Relaxed point defects in AgZn2InS4 (I-4)

Each is one defect in a periodic cell, named by the atoms that it adds and removes. Nearby atoms may have rearranged, and its site needn't be the most stable one. Unless it was free, the lattice is the bulk crystal's, which may come from another functional.

One interstitial Zn atom (Ag6In6S24Zn13, charge +1, atomic moments summing to 0.7 μB), relaxed in r2SCAN:
49
Lattice="2.8042 -8.4125 -5.5611 2.8042 8.4125 -5.5611 8.4125 -2.8042 5.5611" pbc="T T T"
Zn 5.811 -2.848 -8.314
In 8.366 -0.027 -8.328
S 4.42 -1.445 -7.021
S 9.993 -1.357 -6.989
S 6.792 1.343 -6.989
S 4.325 4.231 -6.977
S 6.91 -4.291 -6.908
Zn 5.558 -5.654 -5.593
Ag 8.432 -2.758 -5.636
Zn 11.194 0.026 -5.55
Ag 8.346 2.756 -5.611
Ag 2.819 -2.829 -5.485
Zn 5.62 0.006 -5.502
S 12.739 -1.108 -4.325
S 6.909 -6.957 -4.228
S 4.276 -4.354 -4.17
S 7.002 -1.282 -4.184
S 4.189 1.238 -4.18
S 9.811 1.262 -4.182
S 6.947 4.299 -4.186
S 4.255 6.833 -4.201
S 9.852 -4.403 -4.135
Zn 8.223 -5.638 -2.899
Zn 2.814 -5.548 -2.802
In 5.627 -2.801 -2.793
Zn 2.809 -0.063 -2.819
Zn 8.345 0.042 -2.81
In 5.576 2.774 -2.8
In 11.2 2.791 -2.806
Zn 8.342 5.525 -2.789
In 11.234 -2.422 -2.73
Zn 11.22 -5.52 -2.61
S 9.69 -7.055 -1.556
S 7.115 -4.243 -1.434
S 4.058 -1.464 -1.441
S 1.556 1.333 -1.427
S 7.076 1.393 -1.426
S 9.657 4.154 -1.418
S 9.461 -1.26 -1.272
Ag 11.241 -0.036 -0.073
Zn 8.36 2.769 -0.124
Zn 8.354 -2.855 -0.044
Zn 2.822 -2.834 -0.035
Ag 5.587 -0.053 -0.026
Ag 11.195 5.539 -0.008
S 9.758 -4.075 1.357
S 6.928 -1.663 1.359
S 9.718 1.546 1.492
In 8.38 -0.268 2.726

Zn in place of one S atom (Ag6In6S23Zn13, charge +3, atomic moments summing to 0.7 μB), relaxed in r2SCAN:
48
Lattice="2.8042 -8.4125 -5.5611 2.8042 8.4125 -5.5611 8.4125 -2.8042 5.5611" pbc="T T T"
Zn 5.537 -0.16 -8.872
Zn 5.588 -3.065 -8.335
S 4.443 -1.171 -7.072
S 6.884 -4.228 -6.904
S 4.315 4.239 -6.941
S 10.047 -1.52 -6.818
Zn 5.651 -5.602 -5.531
Ag 8.38 -2.825 -5.524
Ag 2.839 -2.697 -5.508
Zn 5.292 -0.274 -5.134
S 4.328 -4.218 -4.19
S 9.848 -4.293 -4.099
S 7.024 -1.25 -4.126
S 9.896 1.173 -4.134
S 4.149 1.339 -4.117
S 6.919 4.382 -4.129
S 4.168 6.761 -4.1
S 6.977 -6.657 -4.021
S 12.658 -1.253 -4.038
In 6.522 -9.042 -3.485
Zn 2.59 -5.087 -3.111
Zn 8.471 -5.54 -2.693
In 5.684 -2.769 -2.67
In 10.949 -2.656 -2.685
Zn 2.768 0.036 -2.738
Zn 8.354 0.087 -2.742
In 5.597 2.816 -2.729
Zn 8.478 5.514 -2.685
S 4.099 -1.358 -1.401
S 1.577 1.495 -1.368
S 7.117 1.461 -1.363
S 9.652 4.051 -1.374
S 9.747 -6.961 -1.34
S 7.166 -4.175 -1.32
S 9.549 -1.306 -1.288
Zn 8.367 -8.328 -0.157
Zn 2.886 -2.832 -0.139
Ag 11.181 0.051 0.01
Zn 8.37 -2.77 0.076
Ag 5.598 0.119 0.087
Zn 8.354 2.795 0.084
Ag 5.873 -5.374 0.408
S 9.794 -4.015 1.426
S 9.711 1.507 1.426
S 6.992 -1.555 1.475
In 8.41 -5.595 2.751
In 8.369 -0.019 2.825
Ag 8.502 -2.916 5.175
